Relaxed structures from a DFT study of interstitial Co in Al2O3 (R-3c)

They can include metastable forms and reference structures, such as a clean host or a free molecule. Learned potentials proposed many of the starting structures, and made any amorphous part.

A periodic cell (Al76CoO114, charge -2, net moment 1 μB), relaxed in HSE06:
191
Lattice="4.7596 10.9917 -4.3321 7.1393 -9.6178 -4.3321 -11.8989 -1.374 -4.3321" pbc="T T T"
Al 0.038 -0.042 -11.087
O 1.825 -0.592 -10.918
Al 2.4 1.253 -10.834
Al -0.073 -2.791 -10.693
Al -2.376 1.362 -10.602
O -0.946 -4.138 -9.752
O 1.594 -2.923 -9.788
O -0.712 -1.298 -9.774
O 4.109 -1.272 -9.777
O -3.303 -0.016 -9.753
O 6.252 0.008 -9.759
O -0.769 1.261 -9.78
O -3.111 2.857 -9.758
O -3.12 -5.392 -9.744
O -3.127 -2.866 -9.734
O 4.092 1.267 -9.746
O 1.646 2.974 -9.719
O -0.924 4.115 -9.744
O -3.108 5.375 -9.744
Al 2.283 -1.282 -9.362
Al -4.768 -5.491 -8.894
Al 0.009 -5.484 -8.905
Al -2.361 -1.38 -8.91
Al 7.13 -1.373 -8.907
Al -4.746 2.747 -8.907
Al 0.007 2.687 -8.924
Al 4.77 2.755 -8.891
Al -2.412 6.892 -8.919
Co 2.116 0.845 -8.73
Al -4.76 -8.234 -8.433
Al -2.381 -4.127 -8.419
Al 2.373 -4.063 -8.414
Al 0.066 -0.093 -8.35
Al -4.75 -0.008 -8.429
Al 4.731 -0.015 -8.392
Al 9.522 -0.024 -8.43
Al -2.37 4.122 -8.431
Al 2.359 4.132 -8.413
Al -4.864 8.33 -8.233
O -6.703 7.98 -7.796
O -3.836 -9.596 -7.664
O -6.413 -8.35 -7.599
O -1.649 -8.314 -7.613
O -4.034 -6.75 -7.583
O 0.738 -6.76 -7.578
O -6.219 -5.496 -7.577
O -1.459 -5.498 -7.576
O 3.296 -5.483 -7.584
O -4.035 -4.235 -7.584
O 0.723 -4.25 -7.574
O 5.476 -4.228 -7.576
O -1.667 -2.652 -7.567
O 7.836 -2.651 -7.575
O -6.397 -2.635 -7.586
O 3.112 -2.633 -7.564
O 10.327 -1.459 -7.606
O -3.835 -1.376 -7.581
O 5.69 -1.38 -7.582
O -6.384 -0.118 -7.582
O -1.65 -0.127 -7.58
O 7.865 -0.117 -7.584
O -4.019 1.483 -7.586
O 5.507 1.504 -7.575
O 10.244 1.476 -7.6
O -6.206 2.733 -7.591
O 8.067 2.746 -7.584
O -1.475 2.756 -7.578
O -4.029 4.006 -7.587
O 0.718 4.034 -7.553
O 5.508 4.019 -7.575
O -6.432 5.542 -7.601
O -1.661 5.61 -7.581
O 3.099 5.608 -7.582
O -3.857 6.876 -7.586
O 0.917 6.871 -7.584
O -1.625 8.119 -7.596
O 3.326 2.806 -7.52
O 0.818 -1.431 -7.384
O 0.665 1.536 -7.442
O 3.3 -0.019 -7.269
Al -7.118 1.374 -6.755
Al -2.301 9.629 -6.761
Al -7.134 -6.876 -6.736
Al -2.382 -6.873 -6.716
Al 2.389 -6.86 -6.741
Al -0.026 -2.795 -6.683
Al 9.47 -2.776 -6.733
Al -4.758 -2.75 -6.744
Al 4.733 -2.737 -6.733
Al -2.367 1.371 -6.747
Al 7.145 1.368 -6.745
Al -4.784 5.479 -6.748
Al -0.009 5.502 -6.739
Al 4.752 5.488 -6.747
Al 2.422 1.433 -6.552
Al 2.398 -9.599 -6.254
Al 0.006 -5.511 -6.258
Al 4.757 -5.487 -6.257
Al -7.132 -1.382 -6.258
Al -2.377 -1.373 -6.255
Al 2.362 -1.369 -6.337
Al 7.126 -1.377 -6.258
Al -4.748 2.749 -6.257
Al -9.505 2.756 -6.255
Al -2.371 6.859 -6.273
Al 2.355 6.864 -6.27
Al 7.143 6.856 -6.259
Al -4.76 -5.499 -6.247
Al -0.012 2.774 -6.238
Al 4.786 2.76 -6.242
O -8.045 -2.764 -5.457
O -7.834 0.172 -5.5
O 6.402 8.319 -5.45
O 3.783 9.591 -5.487
O 4.029 -9.726 -5.419
O 1.667 -8.118 -5.411
O 6.404 -8.127 -5.425
O -0.906 -6.863 -5.404
O 3.845 -6.868 -5.417
O -3.108 -5.561 -5.42
O 1.659 -5.607 -5.414
O 6.411 -5.604 -5.415
O -5.493 -4.011 -5.42
O -0.729 -4.027 -5.408
O 4.035 -4.025 -5.402
O 1.455 -2.763 -5.368
O 6.216 -2.754 -5.412
O -3.308 -2.745 -5.416
O -10.259 -1.495 -5.388
O -5.484 -1.479 -5.414
O 4.031 -1.513 -5.373
O -3.108 0.119 -5.422
O 6.402 0.112 -5.422
O -10.437 1.391 -5.442
O -5.66 1.384 -5.417
O -0.933 1.383 -5.39
O -3.106 2.644 -5.415
O 6.431 2.638 -5.414
O -7.852 2.657 -5.418
O 1.64 2.666 -5.354
O -5.484 4.218 -5.417
O -0.749 4.244 -5.402
O 4.035 4.238 -5.399
O -3.313 5.504 -5.422
O 1.45 5.499 -5.408
O 6.217 5.481 -5.42
O 4.006 6.723 -5.446
O -0.727 6.751 -5.42
O 1.626 8.347 -5.433
O -0.774 -1.499 -5.344
O 1.661 0.135 -5.346
O 3.862 1.456 -5.297
Al -9.472 0.024 -4.683
Al 4.731 8.191 -4.691
Al 4.766 -8.252 -4.573
Al -2.377 -4.113 -4.573
Al 2.383 -4.116 -4.566
Al -4.746 0.009 -4.573
Al 0.001 -0.005 -4.563
Al 4.751 -0.006 -4.571
Al -2.404 4.136 -4.566
Al 2.375 4.137 -4.553
Al 2.391 -6.868 -4.095
Al -4.757 -2.751 -4.107
Al 0.015 -2.742 -4.071
Al 4.751 -2.745 -4.088
Al -7.125 1.385 -4.101
Al -2.368 1.385 -4.095
Al -0.02 5.496 -4.091
Al 4.756 5.466 -4.097
Al 2.38 1.372 -4.011
O -8.494 -1.105 -3.519
O -1.658 -2.875 -3.252
O -4.02 -1.259 -3.267
O -6.157 0.04 -3.25
O 3.113 -5.392 -3.246
O 0.914 -4.14 -3.245
O 3.112 -2.88 -3.239
O 0.732 -1.258 -3.222
O -1.461 0.013 -3.248
O 3.305 -0.004 -3.215
O -4.005 1.279 -3.247
O 0.724 1.268 -3.215
O -1.654 2.874 -3.246
O 3.104 2.88 -3.223
O 0.909 4.135 -3.244
O 3.098 5.372 -3.248
Al -2.386 -1.375 -2.423
Al -0.007 2.76 -2.405
Al 2.392 -1.404 -2.344
Al -0.011 -0.009 -1.92

A periodic cell (Al76CoO114, charge -1), relaxed in HSE06:
191
Lattice="4.7596 10.9917 -4.3321 7.1393 -9.6178 -4.3321 -11.8989 -1.374 -4.3321" pbc="T T T"
Al -0.017 0.028 -11.115
Al 2.423 1.391 -10.66
Al -0.028 -2.744 -10.608
Al -2.375 1.372 -10.578
O 1.426 -0.043 -10.088
O 4.17 -1.354 -9.858
O 1.63 -2.936 -9.793
O 6.248 -0.004 -9.759
O 4.146 1.311 -9.833
O -3.111 2.86 -9.751
O 1.648 2.883 -9.769
O -0.921 4.114 -9.753
O -3.102 5.379 -9.75
O -3.111 -5.379 -9.746
O -0.928 -4.125 -9.745
O -3.117 -2.859 -9.748
O -0.733 -1.283 -9.731
O -3.306 -0.005 -9.745
O -0.736 1.257 -9.749
Al 2.533 -1.564 -9.136
Al -4.765 -5.486 -8.907
Al -0.007 -5.502 -8.901
Al -2.378 -1.378 -8.897
Al 7.13 -1.373 -8.911
Al -4.756 2.747 -8.903
Al -0.003 2.722 -8.903
Al 4.784 2.753 -8.897
Al -2.371 6.876 -8.935
Co 2.269 0.396 -8.543
Al -4.765 -8.227 -8.44
Al 2.366 -4.166 -8.414
Al -2.386 -4.126 -8.422
Al -4.766 -0.005 -8.423
Al 4.719 0.007 -8.402
Al 9.51 -0.004 -8.429
Al -2.378 4.117 -8.435
Al 2.381 4.119 -8.422
Al -4.757 8.247 -8.431
Al 0.04 -0.098 -8.34
O -3.843 -9.585 -7.661
O -6.41 -8.353 -7.586
O -1.649 -8.34 -7.603
O 0.732 -6.776 -7.572
O -4.034 -6.747 -7.59
O -6.221 -5.497 -7.588
O -1.46 -5.504 -7.581
O 3.301 -5.507 -7.58
O 0.723 -4.27 -7.573
O -4.036 -4.236 -7.589
O 5.479 -4.228 -7.586
O -1.683 -2.662 -7.557
O -6.409 -2.635 -7.582
O 3.111 -2.647 -7.625
O 7.866 -2.634 -7.583
O -3.844 -1.377 -7.584
O 5.685 -1.384 -7.596
O 10.428 -1.378 -7.582
O -6.4 -0.114 -7.564
O -1.66 -0.126 -7.565
O 7.866 -0.111 -7.578
O -4.032 1.482 -7.579
O 5.509 1.516 -7.587
O 10.236 1.484 -7.59
O -6.217 2.745 -7.581
O -1.492 2.766 -7.571
O 8.07 2.753 -7.578
O -4.033 4.002 -7.59
O 0.731 4.031 -7.585
O 5.505 4.027 -7.574
O -6.418 5.594 -7.591
O -1.63 5.594 -7.597
O 3.111 5.611 -7.579
O -3.836 6.852 -7.605
O 0.934 6.871 -7.586
O -6.437 8.108 -7.63
O -1.617 8.112 -7.636
O -3.978 9.738 -7.64
O 0.649 1.566 -7.524
O 3.32 2.8 -7.533
O 0.79 -1.473 -7.419
O 3.384 0.011 -7.136
Al -4.765 5.472 -6.762
Al -2.335 9.592 -6.76
Al -7.135 -6.872 -6.743
Al -2.387 -6.866 -6.737
Al 2.386 -6.88 -6.729
Al -4.761 -2.752 -6.75
Al -0.045 -2.817 -6.681
Al 4.742 -2.737 -6.733
Al 9.508 -2.744 -6.735
Al -7.137 1.374 -6.737
Al -2.379 1.37 -6.74
Al 7.141 1.379 -6.742
Al 0.032 5.494 -6.744
Al 4.76 5.5 -6.736
Al 2.391 1.462 -6.576
Al 2.386 -9.619 -6.257
Al -4.757 -5.504 -6.263
Al 0.007 -5.525 -6.253
Al 4.759 -5.491 -6.26
Al -7.131 -1.374 -6.264
Al 7.129 -1.37 -6.264
Al 2.33 -1.337 -6.317
Al -4.758 2.735 -6.257
Al -2.317 6.801 -6.319
Al 2.387 6.876 -6.255
Al 7.143 6.866 -6.259
Al -2.382 -1.378 -6.247
Al -9.516 2.759 -6.25
Al -0.025 2.764 -6.25
Al 4.774 2.768 -6.24
O 4.032 -9.728 -5.414
O 1.677 -8.121 -5.412
O 6.398 -8.121 -5.422
O -0.918 -6.874 -5.407
O 3.846 -6.865 -5.414
O -3.105 -5.6 -5.42
O 1.656 -5.611 -5.411
O 6.408 -5.598 -5.419
O -5.481 -4.021 -5.436
O -0.73 -4.039 -5.402
O 4.026 -4.021 -5.421
O -8.058 -2.753 -5.431
O -3.304 -2.757 -5.414
O 1.456 -2.761 -5.379
O 6.218 -2.748 -5.421
O -10.247 -1.487 -5.424
O -5.478 -1.49 -5.425
O 4.019 -1.532 -5.37
O -7.865 0.12 -5.428
O -3.114 0.112 -5.415
O 1.632 0.145 -5.352
O 6.392 0.117 -5.423
O -10.445 1.393 -5.432
O -5.679 1.372 -5.415
O -0.939 1.378 -5.397
O -7.863 2.64 -5.41
O -3.114 2.635 -5.41
O 6.423 2.642 -5.41
O 1.626 2.675 -5.368
O -5.49 4.208 -5.411
O -0.732 4.241 -5.412
O 4.037 4.257 -5.399
O -3.302 5.478 -5.435
O 1.471 5.5 -5.414
O 6.223 5.497 -5.411
O -0.696 6.739 -5.432
O 4.033 6.764 -5.415
O 1.651 8.355 -5.413
O 6.415 8.351 -5.423
O 3.83 9.619 -5.419
O -0.776 -1.505 -5.343
O 3.85 1.492 -5.269
Al 4.758 -8.241 -4.571
Al -2.377 -4.128 -4.565
Al 2.38 -4.117 -4.571
Al -9.527 0.008 -4.602
Al -4.756 -0.005 -4.575
Al -0.014 -0.003 -4.559
Al 4.732 0.001 -4.588
Al -2.381 4.121 -4.573
Al 2.383 4.143 -4.553
Al 4.764 8.246 -4.583
Al 2.39 -6.864 -4.088
Al -4.739 -2.751 -4.112
Al 0.009 -2.741 -4.07
Al 4.751 -2.743 -4.093
Al -7.13 1.365 -4.095
Al -2.381 1.377 -4.09
Al -0.005 5.503 -4.093
Al 4.76 5.496 -4.093
Al 2.374 1.386 -4.018
O -4.016 -1.266 -3.258
O -6.188 -0.009 -3.276
O -1.653 2.869 -3.251
O 3.114 -5.384 -3.248
O 0.922 -4.125 -3.237
O -1.648 -2.868 -3.234
O 3.11 -2.872 -3.234
O 0.725 -1.257 -3.229
O -1.461 0.01 -3.236
O 3.303 -0.001 -3.23
O -4.022 1.262 -3.246
O 0.718 1.275 -3.221
O 3.095 2.887 -3.21
O 0.914 4.143 -3.243
O 3.108 5.395 -3.243
Al -2.377 -1.374 -2.407
Al 2.38 -1.381 -2.407
Al -0.004 2.764 -2.406
Al -0.006 0.008 -1.918

A periodic cell (Al76CoO114, charge +1, net moment 2 μB), relaxed in HSE06:
191
Lattice="4.7596 10.9917 -4.3321 7.1393 -9.6178 -4.3321 -11.8989 -1.374 -4.3321" pbc="T T T"
Al -0.001 0.005 -11.071
Al -0.024 -2.737 -10.578
Al -2.379 1.369 -10.59
Al 2.382 1.376 -10.591
O 1.458 -0.002 -9.753
O -3.056 5.411 -9.795
O -3.109 -5.383 -9.747
O -0.925 -4.122 -9.74
O -3.108 -2.859 -9.747
O 1.63 -2.86 -9.699
O -0.732 -1.257 -9.746
O 4.032 -1.26 -9.74
O -3.304 0 -9.745
O 6.217 -0.001 -9.747
O -0.728 1.261 -9.748
O 4.032 1.262 -9.747
O -3.106 2.87 -9.746
O 1.656 2.858 -9.749
O -0.911 4.115 -9.747
Al -4.756 -5.498 -8.906
Al -0.015 -5.503 -8.893
Al -2.382 -1.373 -8.902
Al 2.381 -1.358 -8.893
Al 7.142 -1.372 -8.902
Al -4.754 2.694 -8.908
Al 0.016 2.736 -8.907
Al 4.756 2.746 -8.907
Al -2.336 6.902 -8.908
Co -4.76 5.496 -8.664
Al -4.757 -8.245 -8.426
Al -2.384 -4.119 -8.422
Al -4.761 -0.02 -8.421
Al -0.002 0.001 -8.423
Al 4.764 0.002 -8.422
Al 9.503 0.012 -8.421
Al -2.33 4.1 -8.42
Al 2.378 4.12 -8.426
Al -4.766 8.298 -8.42
Al 2.38 -4.122 -8.306
O -3.835 -9.618 -7.583
O -6.407 -8.36 -7.582
O -1.651 -8.35 -7.585
O -4.031 -6.759 -7.581
O 0.723 -6.761 -7.581
O -6.215 -5.496 -7.588
O -1.461 -5.496 -7.581
O 3.308 -5.504 -7.56
O -4.03 -4.234 -7.581
O 0.719 -4.235 -7.56
O 5.494 -4.238 -7.581
O -6.412 -2.638 -7.576
O -1.653 -2.634 -7.583
O 3.113 -2.627 -7.56
O 7.866 -2.634 -7.581
O -3.836 -1.379 -7.579
O 0.923 -1.367 -7.581
O 5.685 -1.373 -7.583
O 10.43 -1.367 -7.581
O -6.411 -0.113 -7.58
O -1.652 -0.114 -7.581
O 3.11 -0.109 -7.58
O 7.863 -0.11 -7.579
O -4.031 1.472 -7.581
O 0.733 1.483 -7.585
O 5.487 1.486 -7.581
O 10.247 1.487 -7.58
O -1.445 2.734 -7.58
O 3.302 2.749 -7.581
O -6.207 2.751 -7.582
O 8.061 2.75 -7.576
O 0.728 4.009 -7.583
O 5.487 4.008 -7.588
O -1.659 5.614 -7.582
O 3.103 5.607 -7.582
O 0.924 6.87 -7.58
O -6.413 8.122 -7.582
O -1.639 8.138 -7.581
O -4.025 9.747 -7.58
O -3.981 3.978 -7.534
O -6.464 5.581 -7.534
O -3.834 6.929 -7.534
Al -7.115 -6.88 -6.751
Al 4.738 5.481 -6.75
Al -2.382 -6.872 -6.74
Al 2.375 -6.886 -6.741
Al -4.757 -2.749 -6.738
Al -0.012 -2.735 -6.741
Al 4.776 -2.744 -6.741
Al 9.51 -2.748 -6.735
Al -7.143 1.371 -6.738
Al -2.375 1.366 -6.735
Al 2.379 1.377 -6.74
Al 7.137 1.372 -6.738
Al 0.005 5.494 -6.739
Al -2.375 9.626 -6.735
Al -4.759 5.496 -6.484
Al 2.38 -9.621 -6.256
Al -4.75 -5.496 -6.261
Al -0.017 -5.5 -6.255
Al 4.771 -5.509 -6.255
Al -7.135 -1.37 -6.258
Al -2.383 -1.373 -6.256
Al 2.385 -1.358 -6.255
Al 7.142 -1.372 -6.256
Al -9.522 2.749 -6.259
Al 0 2.745 -6.259
Al 4.755 2.74 -6.261
Al 2.375 6.872 -6.258
Al -4.757 2.722 -6.246
Al -2.358 6.885 -6.246
O 6.214 5.437 -5.462
O 6.361 8.388 -5.463
O 4.026 -9.727 -5.412
O 1.65 -8.135 -5.416
O 6.411 -8.129 -5.416
O -0.925 -6.871 -5.414
O 3.836 -6.876 -5.416
O -3.106 -5.609 -5.416
O 1.647 -5.617 -5.436
O 6.413 -5.61 -5.414
O -5.47 -4.007 -5.416
O -0.734 -4.006 -5.416
O 4.04 -4.009 -5.436
O -8.071 -2.751 -5.414
O -3.298 -2.745 -5.412
O 1.452 -2.74 -5.436
O 6.22 -2.748 -5.416
O -10.247 -1.472 -5.415
O -5.487 -1.487 -5.413
O -0.73 -1.483 -5.416
O 4.037 -1.483 -5.416
O -7.867 0.113 -5.416
O -3.109 0.112 -5.415
O 1.652 0.115 -5.414
O 6.411 0.107 -5.412
O -10.442 1.379 -5.417
O -5.684 1.368 -5.414
O -0.923 1.373 -5.415
O 3.835 1.373 -5.416
O -7.866 2.638 -5.421
O -3.107 2.634 -5.408
O 1.647 2.633 -5.417
O 6.405 2.619 -5.416
O -5.478 4.216 -5.367
O -0.731 4.234 -5.421
O 4.019 4.227 -5.415
O -3.292 5.514 -5.367
O 1.456 5.496 -5.416
O -0.723 6.759 -5.414
O 4.038 6.751 -5.414
O 1.652 8.357 -5.413
O 3.825 9.632 -5.416
Al 2.38 -4.122 -4.69
Al 4.762 -8.245 -4.574
Al -2.382 -4.124 -4.574
Al -9.517 0.02 -4.575
Al -4.759 -0.003 -4.57
Al 0 0.005 -4.574
Al 4.759 0.002 -4.574
Al -2.366 4.113 -4.561
Al 2.362 4.114 -4.575
Al 4.71 8.265 -4.576
Al 2.378 -6.886 -4.103
Al -4.741 -2.74 -4.089
Al -0.013 -2.739 -4.103
Al 4.774 -2.741 -4.103
Al -7.139 1.372 -4.09
Al -2.38 1.369 -4.09
Al 2.38 1.377 -4.094
Al 0.002 5.498 -4.09
Al 4.716 5.464 -4.088
O 3.129 -5.384 -3.297
O 0.912 -4.14 -3.297
O 3.098 -2.842 -3.297
O 0.727 -1.26 -3.256
O -4.031 1.259 -3.251
O 3.108 2.861 -3.251
O 0.918 4.119 -3.253
O -1.649 -2.861 -3.243
O -4.027 -1.259 -3.247
O -6.214 0.001 -3.249
O -1.457 0.001 -3.249
O 3.304 0.006 -3.25
O 0.73 1.262 -3.249
O -1.649 2.857 -3.248
O 3.09 5.381 -3.248
Al -2.38 -1.371 -2.406
Al 2.377 -1.348 -2.418
Al 0.003 2.747 -2.408
Al 2.38 -4.122 -2.18
Al -0.005 0.008 -1.929

A periodic cell (Al76CoO114, charge +2, net moment 3 μB), relaxed in HSE06:
191
Lattice="4.7596 10.9917 -4.3321 7.1393 -9.6178 -4.3321 -11.8989 -1.374 -4.3321" pbc="T T T"
Al 0.018 -0.012 -11.052
Al 0.003 -2.755 -10.585
Al 2.383 1.379 -10.586
Al -2.38 1.374 -10.43
O -3.107 -2.866 -9.75
O 4.029 -1.261 -9.75
O 4.037 1.265 -9.753
O 1.656 2.864 -9.751
O -3.108 -5.389 -9.747
O -0.923 -4.124 -9.745
O 1.652 -2.86 -9.747
O -0.719 -1.268 -9.745
O -3.311 -0.011 -9.719
O 1.463 0 -9.748
O 6.206 -0.014 -9.742
O -0.715 1.261 -9.719
O -3.114 2.872 -9.72
O -0.922 4.133 -9.746
O -3.111 5.388 -9.748
Al -4.755 -5.489 -8.902
Al -0.002 -5.491 -8.907
Al -2.372 -1.396 -8.909
Al 2.385 -1.377 -8.908
Al 7.13 -1.382 -8.896
Al 4.752 2.749 -8.901
Al -4.783 2.752 -8.909
Al 0.015 2.766 -8.91
Al -2.38 6.876 -8.908
Al -4.734 -8.223 -8.399
Al -2.38 -4.128 -8.421
Al 2.376 -4.114 -8.427
Al -4.775 -0.018 -8.419
Al 0.023 -0.004 -8.419
Al 4.754 0.001 -8.422
Al 9.522 -0.034 -8.398
Al -2.388 4.144 -8.419
Al 2.385 4.125 -8.421
Al -4.758 8.239 -8.421
O -3.847 -9.62 -7.583
O -1.656 -8.356 -7.585
O -4.025 -6.751 -7.581
O 0.712 -6.756 -7.586
O -6.215 -5.5 -7.589
O -1.457 -5.494 -7.578
O 3.322 -5.505 -7.575
O -4.031 -4.235 -7.581
O 0.734 -4.238 -7.575
O 5.491 -4.239 -7.58
O -6.413 -2.636 -7.583
O -1.648 -2.641 -7.58
O 3.112 -2.638 -7.582
O 7.87 -2.632 -7.584
O -3.837 -1.385 -7.582
O 0.928 -1.376 -7.577
O 5.685 -1.37 -7.582
O 10.445 -1.383 -7.581
O -6.415 -0.116 -7.577
O -1.645 -0.124 -7.609
O 3.109 -0.114 -7.583
O 7.869 -0.105 -7.58
O -4.045 1.487 -7.609
O 0.739 1.492 -7.583
O 5.49 1.49 -7.589
O -6.222 2.748 -7.58
O 3.303 2.748 -7.581
O -1.449 2.759 -7.61
O -4.041 4.016 -7.583
O 0.731 4.015 -7.581
O 5.479 4.012 -7.581
O -6.411 5.608 -7.581
O -1.653 5.614 -7.578
O 3.107 5.607 -7.579
O -3.836 6.872 -7.583
O 0.924 6.876 -7.576
O -6.415 8.132 -7.589
O -1.651 8.137 -7.582
O -4.036 9.731 -7.583
O -6.382 -8.355 -7.518
O 10.234 1.457 -7.515
O 8.044 2.772 -7.516
Al -2.38 1.374 -6.898
Al -2.375 -6.867 -6.735
Al -7.138 -6.848 -6.72
Al 2.316 -6.822 -6.749
Al -4.764 -2.754 -6.742
Al 9.52 -2.754 -6.735
Al 0.006 -2.749 -6.743
Al 4.76 -2.723 -6.742
Al -7.143 1.369 -6.743
Al 2.387 1.373 -6.743
Al 7.119 1.364 -6.719
Al -4.762 5.503 -6.743
Al -0.003 5.501 -6.743
Al 4.755 5.498 -6.735
Al -2.4 9.606 -6.742
Al -4.755 -5.49 -6.254
Al -0.02 -5.484 -6.255
Al 4.769 -5.414 -6.252
Al -7.144 -1.377 -6.261
Al -2.382 -1.395 -6.276
Al 2.384 -1.376 -6.262
Al 7.142 -1.379 -6.253
Al 4.752 2.749 -6.253
Al -9.499 2.759 -6.255
Al -4.778 2.76 -6.276
Al 0.02 2.758 -6.277
Al 2.379 6.845 -6.255
Al -2.38 6.875 -6.262
Al 7.133 6.87 -6.254
Al 2.307 -9.65 -6.245
O -3.137 0.111 -5.479
O -0.905 1.35 -5.48
O -3.095 2.664 -5.481
O 3.992 -9.699 -5.373
O 6.394 -8.18 -5.379
O 1.67 -8.119 -5.421
O -0.918 -6.868 -5.415
O 3.891 -6.861 -5.382
O -3.106 -5.608 -5.414
O 1.661 -5.61 -5.417
O 6.412 -5.628 -5.423
O -5.488 -4.009 -5.415
O -0.73 -4.005 -5.414
O 4.024 -3.994 -5.411
O 6.216 -2.754 -5.421
O -8.062 -2.75 -5.418
O -3.304 -2.744 -5.407
O 1.454 -2.744 -5.412
O -10.232 -1.488 -5.411
O -5.494 -1.493 -5.415
O -0.736 -1.479 -5.413
O 4.032 -1.485 -5.418
O -7.863 0.112 -5.412
O 1.661 0.11 -5.416
O 6.408 0.107 -5.415
O -10.448 1.368 -5.418
O -5.673 1.376 -5.414
O 3.836 1.373 -5.415
O -7.863 2.634 -5.414
O 1.649 2.632 -5.407
O 6.4 2.63 -5.413
O -5.484 4.234 -5.407
O -0.73 4.226 -5.416
O 4.03 4.235 -5.413
O -3.306 5.505 -5.416
O 1.454 5.492 -5.414
O 6.211 5.497 -5.419
O -0.731 6.754 -5.412
O 4.027 6.76 -5.415
O 1.649 8.361 -5.416
O 6.405 8.36 -5.421
O 3.818 9.627 -5.421
Al -2.384 -4.126 -4.575
Al 2.378 -4.111 -4.565
Al -9.509 -0.003 -4.565
Al -4.785 -0.021 -4.597
Al 0.031 -0.012 -4.599
Al 4.754 -0.003 -4.575
Al 2.385 4.121 -4.575
Al -2.383 4.156 -4.598
Al 4.763 8.236 -4.569
Al -2.378 1.379 -4.417
Al 4.758 -8.249 -4.248
Al 2.349 -6.858 -4.065
Al -4.764 -2.755 -4.094
Al 0.002 -2.759 -4.099
Al 4.763 -2.744 -4.089
Al -7.15 1.377 -4.099
Al 2.388 1.373 -4.095
Al 0.009 5.504 -4.1
Al 4.755 5.499 -4.089
O 3.116 -5.391 -3.251
O 0.925 -4.126 -3.252
O -1.645 -2.875 -3.253
O 3.11 -2.865 -3.251
O -1.511 -0.009 -3.282
O -4.014 1.31 -3.285
O -1.612 2.829 -3.291
O 0.934 4.136 -3.254
O 0.719 -1.26 -3.247
O -4.033 -1.242 -3.242
O -6.21 0.006 -3.246
O 3.298 -0.002 -3.25
O 0.71 1.249 -3.243
O 3.102 2.857 -3.243
O 3.111 5.383 -3.246
Al -2.39 -1.456 -2.412
Al 2.4 -1.386 -2.41
Al 0.073 2.78 -2.419
Co -2.38 1.374 -2.166
Al 0.064 -0.048 -1.916
